Relaxed surfaces of GeGa2Se2Si (R-3m)

Miller indices refer to the conventional cell with roughly a = 3.8 Å, c = 66.8 Å. A slab's termination, or an adsorbate's site, needn't be the most stable one. Unless it was free, the lattice is the bulk crystal's, which may come from another functional.

A (0001) slab (4 Ga, 2 Ge, 4 Se and 2 Si atoms), relaxed in r2SCAN+rVV10 with the first 4 atoms held:
12
Lattice="3.8329 0 0 -1.9164 3.3194 0 0 0 32.9422" pbc="T T F"
Ga 1.916 1.106 13.641
Se 0 0 14.754
Se 1.916 1.106 18.024
Ga 0 0 19.137
Se 0 0 6.97
Ga 0 2.213 8.083
Si 0 2.213 10.475
Si 1.916 1.106 11.249
Ge 0 0 21.556
Ge 0 2.213 22.44
Ga 0 2.213 24.859
Se 1.916 1.106 25.972

A (1 0 -1 28) slab (24 Ga, 12 Ge, 24 Se and 12 Si atoms), relaxed in r2SCAN+rVV10:
72
Lattice="3.8329 0 0 0 38.1558 0 0 0 28.1437" pbc="T T F"
Se 0 21.477 7.111
Se 0 1.715 7.355
Ga 1.916 20.091 7.759
Ga 1.916 0.353 8.124
Se 1.916 4.723 8.939
Se 1.916 24.287 8.962
Si 0 16.975 9.119
Si 1.916 18.274 9.255
Ga 0 22.777 9.301
Ge 0 35.098 9.312
Ga 0 3.229 9.38
Ge 1.916 36.694 9.71
Se 0 7.524 10.713
Ga 0 15.389 10.944
Si 1.916 19.875 11.023
Se 0 26.879 10.972
Ga 1.916 6.01 11.077
Si 0 21.218 11.103
Se 1.916 14.024 11.195
Ga 1.916 25.349 11.219
Ge 0 1.796 11.325
Ge 1.916 0.322 11.402
Ga 0 34.403 11.75
Se 1.916 33.006 12.007
Se 1.916 10.325 12.5
Ga 0 8.823 12.833
Ga 1.916 18.356 12.91
Se 1.916 29.446 13.021
Ge 1.916 4.675 13.1
Se 0 16.869 13.079
Si 0 22.502 13.057
Si 1.916 23.845 13.082
Ga 0 27.923 13.221
Ge 0 3.235 13.259
Ga 1.916 37.283 13.539
Se 0 35.826 13.833
Se 0 13.11 14.311
Ga 1.916 11.653 14.605
Ge 0 7.546 14.884
Ga 0 21.013 14.923
Ge 1.916 6.105 15.044
Se 1.916 19.49 15.123
Si 1.916 25.091 15.062
Si 0 26.435 15.087
Se 0 32.068 15.065
Ga 1.916 30.58 15.233
Ga 0 1.958 15.311
Se 1.916 0.455 15.643
Se 1.916 15.93 16.136
Ga 0 14.533 16.394
Ge 1.916 10.459 16.742
Ge 0 8.985 16.819
Ga 1.916 23.587 16.924
Se 1.916 34.912 16.949
Si 0 27.719 17.041
Ga 1.916 4.77 17.066
Si 1.916 29.061 17.121
Se 0 22.057 17.172
Ga 0 33.547 17.2
Se 0 3.257 17.43
Ge 1.916 12.243 18.433
Ga 0 7.551 18.764
Ge 0 13.838 18.832
Ga 0 26.16 18.843
Si 1.916 30.663 18.888
Si 0 31.961 19.025
Se 1.916 6.058 19.204
Se 1.916 24.65 19.181
Ga 1.916 10.427 20.02
Ga 1.916 28.846 20.384
Se 0 9.066 20.788
Se 0 27.459 21.033

A (1 0 -1 28) slab (24 Ga, 12 Ge, 24 Se and 12 Si atoms), relaxed in r2SCAN+rVV10:
72
Lattice="3.8329 0 0 0 38.1558 0 0 0 28.1437" pbc="T T F"
Se 0 21.517 7.088
Se 0 1.649 7.405
Ga 1.916 20.127 7.727
Ga 1.916 0.3 8.2
Se 1.916 4.693 8.943
Se 1.916 24.303 8.965
Si 0 17.008 9.109
Si 1.916 18.302 9.216
Ga 0 22.791 9.295
Ge 0 35.127 9.314
Ga 0 3.202 9.399
Ge 1.916 36.627 9.762
Se 0 7.507 10.703
Ga 0 15.408 10.92
Si 1.916 19.874 11.012
Se 0 26.887 10.983
Ga 1.916 5.992 11.074
Si 0 21.22 11.088
Se 1.916 14.038 11.153
Ga 1.916 25.356 11.226
Ge 0 1.78 11.348
Ge 1.916 0.317 11.407
Ga 0 34.419 11.773
Se 1.916 33.02 11.947
Se 1.916 10.323 12.483
Ga 0 8.816 12.816
Ga 1.916 18.35 12.895
Si 0 22.498 13.049
Se 1.916 29.455 13.032
Ge 1.916 4.669 13.106
Se 0 16.867 13.071
Si 1.916 23.844 13.082
Ga 0 27.933 13.231
Ge 0 3.232 13.271
Ga 1.916 37.293 13.551
Se 0 35.827 13.85
Se 0 13.109 14.293
Ga 1.916 11.643 14.593
Ge 0 7.549 14.872
Ga 0 21.004 14.913
Ge 1.916 6.112 15.038
Se 1.916 19.482 15.112
Si 1.916 25.092 15.062
Si 0 26.438 15.094
Se 0 32.069 15.073
Ga 1.916 30.587 15.249
Ga 0 1.965 15.328
Se 1.916 0.457 15.661
Se 1.916 15.916 16.197
Ga 0 14.517 16.371
Ge 1.916 10.464 16.737
Ge 0 9.001 16.795
Ga 1.916 23.58 16.918
Se 1.916 34.898 16.991
Ga 1.916 4.789 17.069
Si 0 27.716 17.055
Si 1.916 29.062 17.132
Se 0 22.049 17.161
Ga 0 33.529 17.224
Se 0 3.273 17.441
Ge 1.916 12.31 18.382
Ga 0 7.579 18.745
Ge 0 13.81 18.829
Ga 0 26.145 18.849
Si 1.916 30.635 18.928
Si 0 31.928 19.035
Se 1.916 6.088 19.2
Se 1.916 24.634 19.179
Ga 1.916 10.48 19.944
Ga 1.916 28.809 20.416
Se 0 9.132 20.739
Se 0 27.42 21.055

A (01-12) slab (16 Ga, 8 Ge, 16 Se and 8 Si atoms), relaxed in r2SCAN+rVV10 with the first 18 atoms held:
48
Lattice="3.8329 0 0 0 22.3821 0 0 0 26.9214" pbc="T T F"
Se 1.916 2.97 11.492
Se 0 14.079 11.484
Ga 1.916 7.332 11.926
Ga 0 18.441 11.918
Si 1.916 9.712 12.162
Ge 0 20.848 12.157
Si 0 10.373 13.34
Ge 1.916 21.619 13.345
Ga 1.916 1.644 13.584
Ga 0 12.753 13.576
Se 1.916 6.005 14.018
Se 0 17.115 14.01
Se 0 2.642 14.795
Se 1.916 13.751 14.787
Ga 0 7.004 15.229
Ga 1.916 18.113 15.221
Si 0 9.384 15.465
Ge 1.916 20.52 15.46
Se 1.916 6.757 7.274
Se 0 17.859 7.25
Ga 1.916 1.054 7.732
Ga 0 12.178 7.814
Se 0 2.634 7.918
Se 1.916 13.747 7.913
Ga 1.916 18.707 8.338
Ga 0 7.597 8.372
Ge 1.916 21.202 8.699
Si 0 10.022 8.852
Ge 0 21.897 10.023
Si 1.916 10.653 10.071
Ga 0 1.895 10.378
Ga 1.916 13.002 10.391
Se 1.916 17.588 10.644
Se 0 6.453 10.672
Si 1.916 9.936 16.644
Ge 0 21.196 16.708
Ga 0 1.228 16.837
Ga 1.916 12.314 16.796
Se 0 6.192 17.613
Se 1.916 17.363 17.62
Se 1.916 1.854 18.236
Ga 1.916 7.619 18.255
Se 0 12.89 18.25
Ga 0 18.791 18.3
Si 1.916 9.812 19.023
Ge 0 20.987 19.197
Si 0 10.969 19.806
Ge 1.916 22.314 20.023

A (0 1 -1 14) slab (16 Ga, 8 Ge, 16 Se and 8 Si atoms), relaxed in r2SCAN+rVV10 with the first 24 atoms held:
48
Lattice="3.8329 0 0 0 27.1295 0 0 0 23.9283" pbc="T T F"
Se 1.916 10.965 9.742
Se 0 24.463 9.695
Ge 0 1.496 9.895
Si 1.916 15.106 9.926
Ga 1.916 18.969 9.917
Ga 0 5.472 9.964
Ga 1.916 24.744 11.239
Ge 1.916 1.59 11.308
Ga 0 11.247 11.286
Si 0 15.11 11.277
Se 1.916 5.753 11.508
Se 0 19.251 11.461
Se 1.916 22.567 12.42
Se 0 9.07 12.467
Ga 0 17.073 12.642
Ge 1.916 26.73 12.62
Ga 1.916 3.576 12.689
Si 0 13.211 12.652
Ga 1.916 9.352 14.011
Si 1.916 13.215 14.002
Ga 0 22.849 13.964
Ge 0 26.825 14.033
Se 0 3.858 14.233
Se 1.916 17.356 14.186
Ge 1.916 3.662 6.807
Se 1.916 26.737 7.034
Se 0 13.209 7.069
Si 0 17.182 7.191
Ga 1.916 6.047 7.488
Ga 0 19.53 7.544
Se 1.916 20.918 8.319
Se 0 7.406 8.411
Ga 0 26.621 8.426
Ge 0 3.493 8.521
Ga 1.916 13.136 8.475
Si 1.916 16.97 8.538
Si 1.916 11.351 15.39
Ge 0 24.828 15.407
Ga 0 1.699 15.503
Ga 1.916 15.185 15.453
Se 0 20.915 15.517
Se 1.916 7.402 15.609
Ga 0 8.79 16.385
Ga 1.916 22.274 16.44
Si 0 11.139 16.737
Se 1.916 1.584 16.895
Se 0 15.111 16.86
Ge 1.916 24.659 17.121

A (0 1 -1 14) slab (16 Ga, 8 Ge, 16 Se and 8 Si atoms), relaxed in r2SCAN+rVV10 with the first 24 atoms held:
48
Lattice="3.8329 0 0 0 27.1295 0 0 0 23.9283" pbc="T T F"
Se 1.916 10.965 9.742
Se 0 24.463 9.695
Ge 0 1.496 9.895
Si 1.916 15.106 9.926
Ga 1.916 18.969 9.917
Ga 0 5.472 9.964
Ga 1.916 24.744 11.239
Ge 1.916 1.59 11.308
Ga 0 11.247 11.286
Si 0 15.11 11.277
Se 1.916 5.753 11.508
Se 0 19.251 11.461
Se 1.916 22.567 12.42
Se 0 9.07 12.467
Ga 0 17.073 12.642
Ge 1.916 26.73 12.62
Ga 1.916 3.576 12.689
Si 0 13.211 12.652
Ga 1.916 9.352 14.011
Si 1.916 13.215 14.002
Ga 0 22.849 13.964
Ge 0 26.825 14.033
Se 0 3.858 14.233
Se 1.916 17.356 14.186
Ge 1.916 3.667 6.896
Se 1.916 26.725 7.035
Se 0 13.215 7.069
Si 0 17.176 7.187
Ga 1.916 6.059 7.512
Ga 0 19.527 7.54
Se 1.916 20.915 8.316
Se 0 7.421 8.422
Ga 0 26.622 8.429
Ge 0 3.489 8.52
Ga 1.916 13.136 8.476
Si 1.916 16.971 8.536
Si 1.916 11.35 15.392
Ge 0 24.832 15.408
Ga 0 1.699 15.499
Ga 1.916 15.184 15.452
Se 0 20.9 15.506
Se 1.916 7.405 15.612
Ga 0 8.794 16.389
Ga 1.916 22.262 16.416
Si 0 11.144 16.741
Se 1.916 1.596 16.893
Se 0 15.106 16.859
Ge 1.916 24.653 17.032
